Relaxed structures from a DFT study of a Ge dangling bond (backed by three Ge) near the interface of Al2O3 on Ge(001)

They can include metastable forms and reference structures, such as a clean host or a free molecule. Learned potentials proposed many of the starting structures, and made any amorphous part.

A reaction's end (Al52FGe96H4O90, net moment 1 μB), relaxed in r2SCAN:
243
Lattice="11.3521 0 0 0 11.3521 0 0.9681 0.4424 29.8057" pbc="T T T"
O 8.54 8.72 0.069
Ge 5.029 10.571 0.43
Ge 2.075 1.954 0.496
Ge 4.404 4.215 0.475
Ge 7.486 1.413 0.69
Ge 10.595 4.876 0.735
Ge 1.08 6.535 0.81
Ge 7.461 7.433 0.84
Ge 9.892 9.7 0.868
Ge 3.353 0.318 1.888
Ge 5.979 2.925 1.923
Ge 0.299 3.019 1.9
Ge 3.082 5.729 1.953
Ge 5.835 8.796 1.982
Ge 8.848 5.844 2.107
Ge 0.244 8.464 2.08
Ge 8.778 0.051 2.189
Ge 1.755 10.121 3.225
Ge 4.467 7.249 3.335
Ge 10.287 1.548 3.384
Ge 7.338 4.406 3.378
Ge 4.631 1.59 3.507
Ge 1.753 4.296 3.459
Ge 7.334 9.996 3.549
Ge 10.183 7.226 3.629
Ge 0.357 0.13 4.783
Ge 8.798 2.963 4.782
Ge 5.927 5.848 4.789
Ge 3.076 8.674 4.763
Ge 5.973 0.122 4.918
Ge 3.152 2.942 4.911
Ge 0.309 5.737 4.874
Ge 8.764 8.641 4.986
Ge 1.692 7.239 6.243
Ge 1.722 1.519 6.299
Ge 7.413 1.561 6.276
Ge 4.55 4.423 6.266
Ge 10.208 4.351 6.265
Ge 7.33 7.198 6.321
Ge 4.502 10.042 6.256
Ge 10.247 10.104 6.263
Ge 8.826 0.15 7.699
Ge 0.27 2.946 7.697
Ge 5.965 2.98 7.671
Ge 3.117 5.829 7.673
Ge 8.785 5.767 7.686
Ge 0.265 8.637 7.675
Ge 5.916 8.648 7.705
Ge 3.119 11.446 7.709
Ge 4.559 1.532 9.104
Ge 10.211 1.559 9.144
Ge 1.706 4.392 9.107
Ge 7.372 4.37 9.114
Ge 4.505 7.231 9.124
Ge 10.189 7.211 9.106
Ge 1.665 10.056 9.104
Ge 7.368 10.079 9.105
Ge 3.106 2.917 10.515
Ge 8.76 2.952 10.549
Ge 5.95 5.806 10.493
Ge 11.626 5.803 10.538
Ge 8.744 8.615 10.515
Ge 3.075 8.657 10.514
Ge 11.619 11.476 10.533
Ge 5.989 0.16 10.569
Ge 4.568 4.34 11.884
Ge 10.205 4.345 11.941
Ge 4.529 10.041 11.908
Ge 10.135 10.094 11.901
Ge 1.699 1.505 11.993
Ge 7.313 7.209 11.966
Ge 1.662 7.28 11.964
Ge 7.407 1.567 12.067
Ge 3.128 5.765 13.218
Ge 8.778 5.777 13.321
Ge 11.545 8.755 13.346
Ge 11.55 2.865 13.395
Ge 5.912 8.685 13.377
Ge 3.157 11.419 13.402
Ge 5.966 3.038 13.462
Ge 8.745 11.375 13.465
Ge 1.639 4.432 14.595
Ge 4.477 7.128 14.714
Ge 10.036 7.373 14.687
Ge 4.513 1.551 14.857
Ge 7.556 4.345 14.927
Ge 1.654 10.104 14.86
Ge 6.962 10.348 14.885
Ge 10.29 1.365 14.964
Ge 11.573 5.928 15.844
Ge 2.91 2.939 16.03
Ge 2.713 8.246 16.032
Ge 8.394 8.752 15.966
Ge 6.266 6.095 16.077
Ge 8.476 2.374 16.2
Ge 0.669 0.374 16.538
Ge 6.222 1.264 16.638
O 1.38 7.046 16.829
O 7.244 7.498 16.771
O 1.56 2.037 16.968
H 10.931 5.157 17.009
O 3.505 9.058 17.334
O 9.141 9.553 17.32
O 6.079 3.069 17.403
O 3.422 3.64 17.61
O 5.791 5.871 17.803
O 8.81 2.531 18.017
O 11.797 10.961 18.079
F 3.379 0.975 18.352
Al 5.114 4.263 18.387
O 6.3 0.888 18.503
O 6.236 9.43 18.453
Al 1.847 3.096 18.581
Al 1.036 6.766 18.607
Al 6.59 7.553 18.586
Al 4.498 9.11 18.689
H 3.781 0.291 18.913
Al 7.146 2.484 18.85
O 1.646 5.097 18.892
O 11.44 3.05 19.03
Al 8.764 9.394 18.997
O 1.496 8.298 19.237
O 10.782 6.231 19.351
O 8.187 7.711 19.375
Al 11.909 9.754 19.373
Al 9.903 2.241 19.56
O 4.979 7.683 19.586
O 6.511 3.867 19.703
Al 6.249 10.89 19.691
O 10.311 9.081 19.82
O 4.288 10.523 19.755
O 4.312 4.781 19.853
Al 11.239 4.587 20.038
O 7.993 10.61 19.956
O 8.1 1.933 20.259
O 2.487 3.01 20.257
Al 2.668 4.903 20.391
Al 9.858 7.402 20.37
O 10.254 0.752 20.567
O 9.768 3.776 20.683
O 1.384 10.709 20.719
Al 5.593 4.395 21.12
Al 3.109 10.509 21.11
O 2.96 6.538 21.168
Al 8.327 0.353 21.347
Al 4.518 7.454 21.293
O 1.04 4.948 21.358
O 6.303 11.642 21.463
Al 11.589 0.445 21.642
Al 8.391 3.142 21.563
O 5.652 6.087 21.671
O 8.808 6.908 21.792
O 11.188 7.374 21.776
Al 2.724 2.359 21.887
O 3.495 0.668 21.976
O 4.6 3.234 22.042
Al 1.403 6.587 21.997
O 3.584 9.011 21.955
O 6.321 8.427 22.087
O 0.982 1.867 22.344
O 7.261 4.235 22.317
Al 7.106 6.869 22.256
O 8.697 1.685 22.547
O 8.426 10.355 22.712
Al 5.112 0.663 22.768
Al 10.029 7.074 23.083
O 11.27 10.869 23.142
Al 6.841 9.655 23.211
O 2.616 3.216 23.51
O 5.265 10.431 23.627
O 1.749 6.691 23.65
Al 3.948 9.137 23.709
Al 4.345 3.402 23.801
O 7.442 6.406 23.942
Al 9.765 10.248 23.96
Al 0.92 2.671 24.057
Al 7.125 4.561 24.102
O 4.954 1.76 24.184
O 10.39 5.769 24.249
O 9.963 8.449 24.179
Al 8.87 1.823 24.26
O 4.51 7.648 24.337
O 10.296 2.875 24.396
O 5.313 4.769 24.486
Al 1.078 10.897 24.537
O 7.402 2.767 24.577
O 2.659 10.035 24.592
Al 12.136 5.898 24.756
O 7.14 9.027 24.901
O 9.06 11.566 24.986
O 1.323 1.212 25.059
O 0.872 4.207 25.181
Al 9.946 4.366 25.394
Al 4.896 6.35 25.4
Al 7.682 7.37 25.415
O 11.264 10.033 25.568
O 8.167 4.711 25.689
Al 5.221 1.41 25.95
Al 10.731 8.245 25.949
O 12.011 6.959 26.16
O 6.619 11.675 26.152
Al 7.315 3.227 26.343
Al 6.468 9.929 26.337
Al 3.263 10.13 26.35
O 3.751 0.565 26.39
O 9.077 7.6 26.442
O 6.341 6.826 26.465
O 2.77 3.085 26.643
O 5.652 2.931 26.741
O 3.758 5.869 26.668
Al 8.423 11.662 26.731
Al 2.16 1.422 26.766
O 8.514 2.127 26.933
O 2.769 8.489 26.942
O 4.893 9.579 26.934
Al 0.929 3.808 26.964
O 10.464 4.018 27.045
O 1.733 10.951 27.22
Al 2.145 6.82 27.266
O 7.961 9.941 27.35
Al 11.301 10.56 27.431
O 11.961 2.14 27.503
Al 3.475 4.341 27.59
O 10.015 11.727 27.558
O 10.74 8.901 27.654
Al 10.159 2.251 27.777
O 1.787 5.072 27.856
Al 9.019 8.64 27.985
Al 6.408 6.785 28.277
Al 3.88 8.586 28.428
O 6.25 5.147 28.857
O 8.006 7.432 28.905
H 5.559 10.52 28.883
O 2.658 1.339 28.954
O 2.547 7.315 28.964
O 5.253 7.759 29.041
Al 2.159 11.024 28.999
H 10.983 5.063 29.163
O 3.969 3.766 29.335
O 11.792 10.785 29.299
O 9.629 2.574 29.439
O 3.318 9.898 29.447
O 7.331 0.738 29.658

A reaction's end (Al52FGe96H4O90, net moment 1 μB), relaxed in r2SCAN:
243
Lattice="11.3521 0 0 0 11.3521 0 0.9681 0.4424 29.8057" pbc="T T T"
O 8.557 8.732 0.086
Ge 5.05 10.554 0.447
Ge 2.1 1.96 0.497
Ge 4.422 4.212 0.476
Ge 7.518 1.397 0.705
Ge 10.612 4.845 0.721
Ge 1.09 6.511 0.799
Ge 7.483 7.434 0.836
Ge 9.92 9.701 0.866
Ge 3.37 0.3 1.89
Ge 5.994 2.902 1.917
Ge 0.318 3 1.905
Ge 3.094 5.709 1.948
Ge 5.854 8.773 1.998
Ge 8.865 5.82 2.091
Ge 0.264 8.438 2.064
Ge 8.795 11.376 2.207
Ge 1.778 10.077 3.211
Ge 4.486 7.211 3.334
Ge 10.314 1.511 3.387
Ge 7.361 4.37 3.367
Ge 4.657 1.557 3.507
Ge 1.777 4.267 3.459
Ge 10.207 7.192 3.615
Ge 7.358 9.961 3.564
Ge 0.382 0.073 4.771
Ge 8.819 2.922 4.778
Ge 5.946 5.8 4.78
Ge 3.095 8.631 4.762
Ge 5.99 0.082 4.929
Ge 3.171 2.898 4.907
Ge 0.324 5.696 4.87
Ge 8.787 8.588 4.984
Ge 1.712 7.184 6.242
Ge 1.753 1.443 6.278
Ge 7.439 1.513 6.284
Ge 10.232 4.293 6.258
Ge 4.574 4.37 6.261
Ge 7.357 7.133 6.306
Ge 4.523 9.985 6.254
Ge 10.271 10.045 6.258
Ge 0.286 2.85 7.66
Ge 5.986 2.929 7.679
Ge 8.803 5.698 7.677
Ge 3.136 5.764 7.673
Ge 0.287 8.576 7.677
Ge 5.937 8.573 7.682
Ge 3.144 11.382 7.709
Ge 8.847 11.432 7.702
Ge 4.593 1.457 9.101
Ge 10.242 1.479 9.145
Ge 1.728 4.266 9.056
Ge 7.403 4.308 9.127
Ge 10.21 7.127 9.092
Ge 4.543 7.161 9.113
Ge 1.696 9.985 9.106
Ge 7.379 9.99 9.088
Ge 3.127 2.83 10.506
Ge 5.974 5.742 10.512
Ge 11.64 5.654 10.465
Ge 8.751 8.528 10.503
Ge 3.121 8.583 10.503
Ge 11.652 11.395 10.546
Ge 8.78 2.858 10.551
Ge 6.017 11.42 10.566
Ge 1.728 7.082 11.829
Ge 4.6 4.237 11.867
Ge 10.214 4.259 11.932
Ge 4.525 10.006 11.928
Ge 10.169 9.966 11.879
Ge 1.742 1.411 12.007
Ge 7.334 7.147 11.998
Ge 7.442 1.453 12.074
Ge 3.197 5.688 13.203
Ge 11.583 8.475 13.16
Ge 8.759 5.639 13.34
Ge 11.597 2.796 13.379
Ge 5.951 2.902 13.435
Ge 5.895 8.644 13.401
Ge 3.158 11.335 13.489
Ge 8.876 11.319 13.488
Ge 1.719 4.331 14.564
Ge 10.126 7.199 14.622
Ge 4.501 7.078 14.729
Ge 1.57 9.796 14.664
Ge 7.517 4.149 14.898
Ge 7.223 10.114 14.904
Ge 10.42 1.301 15.009
Ge 4.608 1.455 14.953
Ge 11.633 5.785 15.832
Ge 6.348 5.991 16.028
Ge 8.601 8.523 16.037
Ge 2.97 2.902 16.072
Ge 2.699 8.147 16.118
Ge 8.444 2.196 16.225
H 2.158 11.298 16.426
Ge 6.305 0.548 16.541
O 7.555 7.161 16.694
Ge 0.773 0.528 16.78
O 1.34 6.973 16.8
H 10.957 5.017 16.98
F 4.785 10.701 17.06
O 1.606 2.207 17.164
O 9.265 9.353 17.4
O 6.152 3.358 17.54
O 3.422 3.79 17.546
O 3.459 8.597 17.566
O 5.698 5.998 17.725
O 8.852 2.604 17.94
O 6.572 9.204 18.097
Al 4.977 4.415 18.224
O 11.544 11.154 18.225
O 6.351 0.911 18.378
Al 4.786 9.35 18.397
Al 1.765 3.348 18.613
Al 0.953 6.802 18.611
Al 6.581 7.441 18.573
Al 7.153 2.568 18.761
O 1.743 5.21 18.853
Al 8.428 9.337 18.978
O 11.401 3.162 19.121
O 1.199 8.386 19.158
O 10.736 6.223 19.39
O 8.136 7.575 19.419
Al 11.661 9.833 19.432
O 5.102 7.911 19.545
Al 9.892 2.249 19.601
O 4.469 10.579 19.712
O 4.438 4.801 19.818
O 10.06 9.176 19.909
Al 6.137 11.286 19.893
O 7.751 10.569 20.048
O 8.167 1.789 20.081
O 6.794 3.725 20.099
O 2.529 3.099 20.211
Al 11.096 4.624 20.187
Al 2.748 4.991 20.364
Al 9.78 7.451 20.37
O 10.26 0.734 20.644
O 9.644 3.772 20.713
O 1.394 10.746 20.683
Al 3.17 10.59 20.974
O 2.979 6.64 21.089
Al 5.62 4.48 21.184
Al 4.553 7.604 21.185
Al 8.427 0.383 21.31
O 1.068 5.004 21.327
Al 8.076 3.207 21.361
O 6.221 0.62 21.522
O 5.636 6.203 21.625
Al 11.649 0.47 21.658
O 8.796 6.962 21.848
O 11.192 7.417 21.775
O 3.466 0.752 21.933
Al 2.706 2.467 21.874
O 3.604 9.11 21.906
Al 1.424 6.65 21.965
O 4.494 3.412 22.07
O 6.327 8.501 22.161
O 0.968 1.942 22.317
Al 7.086 6.924 22.297
O 7.204 4.348 22.434
O 8.534 1.808 22.455
O 8.427 10.448 22.727
Al 5.04 0.778 22.82
Al 10.039 7.144 23.09
O 11.291 10.916 23.153
Al 6.852 9.738 23.253
O 2.552 3.287 23.529
O 1.78 6.69 23.624
O 5.266 10.533 23.624
Al 3.96 9.22 23.661
Al 4.27 3.526 23.834
Al 0.875 2.718 24.049
O 7.385 6.486 24.004
Al 9.77 10.329 23.974
Al 8.812 1.914 24.149
O 4.888 1.885 24.214
Al 7.1 4.63 24.174
O 9.963 8.522 24.189
O 10.387 5.84 24.267
O 10.269 2.922 24.372
O 4.491 7.771 24.399
O 5.272 4.854 24.538
Al 1.09 10.941 24.541
O 2.67 10.089 24.591
O 7.372 2.812 24.651
Al 12.138 5.947 24.743
O 7.138 9.126 24.944
O 9.049 11.681 24.963
O 1.307 1.261 25.056
O 0.826 4.257 25.197
Al 9.953 4.408 25.395
Al 4.891 6.447 25.416
Al 7.664 7.461 25.441
O 11.261 10.093 25.572
O 8.173 4.76 25.731
Al 10.732 8.296 25.948
Al 5.205 1.505 25.963
O 6.602 0.408 26.17
O 12.03 7.015 26.152
Al 3.281 10.165 26.343
O 3.754 0.61 26.386
Al 7.312 3.283 26.402
Al 6.463 10.017 26.377
O 6.332 6.912 26.502
O 9.073 7.668 26.451
O 2.776 3.124 26.612
Al 8.424 0.402 26.716
Al 2.157 1.463 26.741
O 3.77 5.924 26.689
O 5.623 3.023 26.791
Al 0.933 3.848 26.97
O 2.784 8.534 26.959
O 4.9 9.645 27.002
O 8.469 2.188 27.07
O 10.46 4.04 27.061
O 1.739 10.99 27.219
Al 2.162 6.854 27.263
O 7.969 10.026 27.369
Al 11.303 10.612 27.417
O 10.031 0.436 27.529
O 11.983 2.185 27.526
Al 3.515 4.359 27.562
O 10.742 8.956 27.658
Al 10.169 2.293 27.801
O 1.812 5.099 27.858
Al 9.017 8.706 27.982
Al 6.397 6.836 28.301
Al 3.882 8.634 28.449
O 6.278 5.191 28.885
O 8.002 7.487 28.906
H 5.579 10.501 28.902
O 2.683 1.362 28.956
O 2.537 7.353 28.969
Al 2.161 11.055 28.99
O 5.236 7.786 29.091
H 10.996 5.016 29.155
O 3.988 3.773 29.342
O 11.792 10.83 29.306
O 9.7 2.56 29.503
O 3.303 9.929 29.488
O 7.357 0.716 29.694

A reaction's end (Al52FGe96H4O90, net moment 1 μB), relaxed in r2SCAN:
243
Lattice="11.3521 0 0 0 11.3521 0 0.9681 0.4424 29.8057" pbc="T T T"
O 8.54 8.764 0.082
Ge 5.036 10.576 0.431
Ge 2.082 1.965 0.511
Ge 4.415 4.235 0.481
Ge 7.506 1.422 0.701
Ge 10.603 4.874 0.723
Ge 1.083 6.537 0.808
Ge 7.477 7.458 0.827
Ge 9.9 9.721 0.873
Ge 3.363 0.318 1.89
Ge 5.989 2.931 1.918
Ge 0.306 3.026 1.905
Ge 3.087 5.734 1.953
Ge 5.84 8.795 1.98
Ge 8.856 5.851 2.091
Ge 0.252 8.468 2.07
Ge 8.785 0.055 2.206
Ge 1.768 10.114 3.219
Ge 4.478 7.244 3.331
Ge 10.301 1.547 3.387
Ge 7.352 4.406 3.368
Ge 4.647 1.587 3.501
Ge 1.766 4.293 3.457
Ge 7.343 9.986 3.548
Ge 10.196 7.222 3.617
Ge 0.372 0.12 4.779
Ge 8.812 2.962 4.778
Ge 5.939 5.84 4.782
Ge 3.091 8.666 4.761
Ge 5.986 0.113 4.913
Ge 3.164 2.93 4.903
Ge 0.319 5.729 4.866
Ge 8.775 8.626 4.977
Ge 1.703 7.222 6.234
Ge 4.524 10.027 6.248
Ge 1.742 1.499 6.291
Ge 7.428 1.547 6.268
Ge 10.226 4.338 6.258
Ge 4.56 4.409 6.254
Ge 7.349 7.177 6.31
Ge 10.258 10.086 6.25
Ge 8.84 0.129 7.69
Ge 0.286 2.923 7.68
Ge 5.976 2.964 7.658
Ge 8.803 5.747 7.678
Ge 3.127 5.808 7.666
Ge 0.274 8.617 7.662
Ge 5.937 8.625 7.689
Ge 3.139 11.421 7.697
Ge 4.574 1.509 9.087
Ge 10.239 1.526 9.129
Ge 7.398 4.338 9.096
Ge 1.712 4.361 9.095
Ge 4.53 7.205 9.101
Ge 10.208 7.184 9.099
Ge 1.692 10.016 9.083
Ge 7.39 10.044 9.095
Ge 3.11 2.884 10.5
Ge 8.785 2.913 10.528
Ge 5.974 5.776 10.465
Ge 11.636 5.772 10.533
Ge 3.092 8.608 10.495
Ge 8.776 8.591 10.521
Ge 11.656 11.437 10.508
Ge 6.005 11.478 10.542
Ge 4.583 4.312 11.833
Ge 10.202 4.319 11.928
Ge 7.339 7.164 11.948
Ge 4.5 10.046 11.87
Ge 10.212 10.041 11.897
Ge 1.704 1.462 11.984
Ge 7.426 1.52 12.031
Ge 1.693 7.228 11.959
Ge 3.161 5.703 13.208
Ge 8.77 5.712 13.342
Ge 5.85 8.615 13.284
Ge 11.544 2.825 13.369
Ge 5.964 2.992 13.374
Ge 11.623 8.705 13.365
Ge 3.161 11.401 13.416
Ge 8.867 11.397 13.424
Ge 1.73 4.28 14.574
Ge 4.475 7.11 14.693
Ge 10.157 7.245 14.659
Ge 7.251 10.027 14.687
Ge 4.68 1.436 14.79
Ge 7.489 4.228 14.89
Ge 1.698 10.059 14.928
Ge 10.27 1.421 15.019
Ge 11.683 5.797 15.824
Ge 2.998 2.742 16.004
Ge 6.283 6.031 15.979
Ge 8.566 8.53 16.029
Ge 2.764 8.192 16.126
Ge 6.37 0.385 16.229
Ge 8.306 2.268 16.224
Ge 0.633 0.334 16.557
O 7.481 7.191 16.69
O 1.411 6.978 16.792
H 10.987 5.063 16.982
O 1.726 1.857 17.063
F 4.803 10.9 17.314
O 9.191 9.43 17.365
O 3.388 3.623 17.526
O 6.105 3.225 17.589
O 3.543 8.638 17.564
O 5.657 5.934 17.681
O 8.749 2.517 17.966
O 6.577 9.196 18.125
O 11.675 11.005 18.107
Al 4.943 4.349 18.184
Al 6.575 7.403 18.544
Al 4.824 9.365 18.465
Al 1.796 3.175 18.55
Al 0.99 6.744 18.589
H 5.07 1.238 18.711
O 1.731 5.106 18.816
Al 7.096 2.579 18.895
O 11.413 3.07 18.995
Al 8.382 9.342 18.962
O 1.238 8.314 19.183
O 5.861 1.25 19.257
O 10.754 6.184 19.34
O 8.141 7.557 19.377
Al 11.688 9.766 19.395
O 5.116 7.856 19.547
Al 9.88 2.219 19.55
O 4.46 4.722 19.801
O 10.06 9.152 19.853
O 4.465 10.455 19.881
O 8.163 1.77 20.146
O 6.924 3.852 20.115
Al 11.166 4.57 20.08
O 7.73 10.599 20.065
O 2.541 2.992 20.175
Al 2.758 4.907 20.323
Al 9.778 7.417 20.331
Al 6.073 11.163 20.281
O 10.303 0.697 20.581
O 9.726 3.724 20.663
O 1.381 10.694 20.683
O 2.981 6.568 21.04
Al 3.12 10.495 21.066
Al 5.669 4.478 21.192
Al 4.529 7.559 21.181
Al 8.585 0.346 21.318
O 1.094 4.928 21.279
Al 8.162 3.225 21.385
O 5.65 6.201 21.649
Al 11.662 0.439 21.655
O 11.182 7.343 21.724
O 8.774 6.99 21.829
Al 2.718 2.424 21.87
Al 1.421 6.585 21.916
O 3.455 0.682 22.001
O 3.542 9.015 21.98
O 6.243 11.545 21.991
O 4.53 3.385 22.062
O 6.291 8.569 22.139
O 0.976 1.915 22.305
Al 7.07 7.006 22.309
O 8.613 1.785 22.458
O 7.242 4.309 22.46
O 8.521 10.408 22.69
Al 4.896 0.626 23.074
Al 10.039 7.118 23.062
Al 6.793 9.909 23.151
O 11.292 10.908 23.156
O 2.562 3.268 23.503
O 1.759 6.664 23.577
Al 3.874 9.091 23.745
Al 4.28 3.511 23.824
O 5.117 10.412 23.881
Al 0.88 2.707 24.043
O 7.377 6.495 23.994
Al 9.774 10.294 23.992
Al 8.813 1.894 24.165
Al 7.113 4.629 24.178
O 10.386 5.81 24.244
O 10.011 8.484 24.173
O 4.831 1.874 24.302
O 10.276 2.905 24.383
O 4.448 7.642 24.41
O 5.289 4.812 24.555
O 2.595 10.027 24.631
Al 1.059 10.929 24.563
O 7.362 2.786 24.651
Al 12.136 5.934 24.724
O 7.156 9.178 24.868
O 9.024 11.657 24.966
O 1.314 1.251 25.052
O 0.849 4.245 25.185
Al 9.945 4.399 25.388
Al 7.646 7.52 25.397
Al 4.912 6.382 25.454
O 11.206 10.098 25.577
O 8.17 4.741 25.723
Al 10.728 8.276 25.941
Al 5.174 1.516 26.05
O 12.037 7.001 26.135
O 6.578 0.425 26.189
Al 6.432 10.024 26.307
O 3.731 0.593 26.433
Al 7.306 3.269 26.396
O 9.057 7.679 26.422
Al 3.264 10.154 26.358
O 6.347 6.925 26.493
O 2.776 3.107 26.63
O 3.789 5.899 26.733
Al 8.405 11.741 26.721
Al 2.135 1.452 26.752
O 5.625 3.032 26.842
Al 0.927 3.844 26.962
O 2.78 8.517 26.966
O 4.893 9.629 26.988
O 8.469 2.181 27.061
O 10.459 4.044 27.051
O 1.708 10.977 27.221
Al 2.164 6.839 27.27
O 7.937 10.014 27.338
Al 11.276 10.598 27.432
O 10.007 0.424 27.548
O 11.964 2.178 27.514
Al 3.509 4.34 27.589
O 10.733 8.932 27.659
Al 10.156 2.291 27.797
O 1.802 5.089 27.861
Al 8.997 8.707 27.955
Al 6.403 6.846 28.294
Al 3.889 8.629 28.446
O 6.272 5.205 28.889
O 8.01 7.489 28.899
H 5.564 10.537 28.88
O 2.651 1.363 28.974
O 2.547 7.341 28.976
Al 2.146 11.051 28.992
O 5.249 7.798 29.095
H 10.991 5.051 29.154
O 11.779 10.825 29.308
O 3.979 3.774 29.36
O 9.689 2.58 29.495
O 3.299 9.929 29.474
O 7.343 0.744 29.689
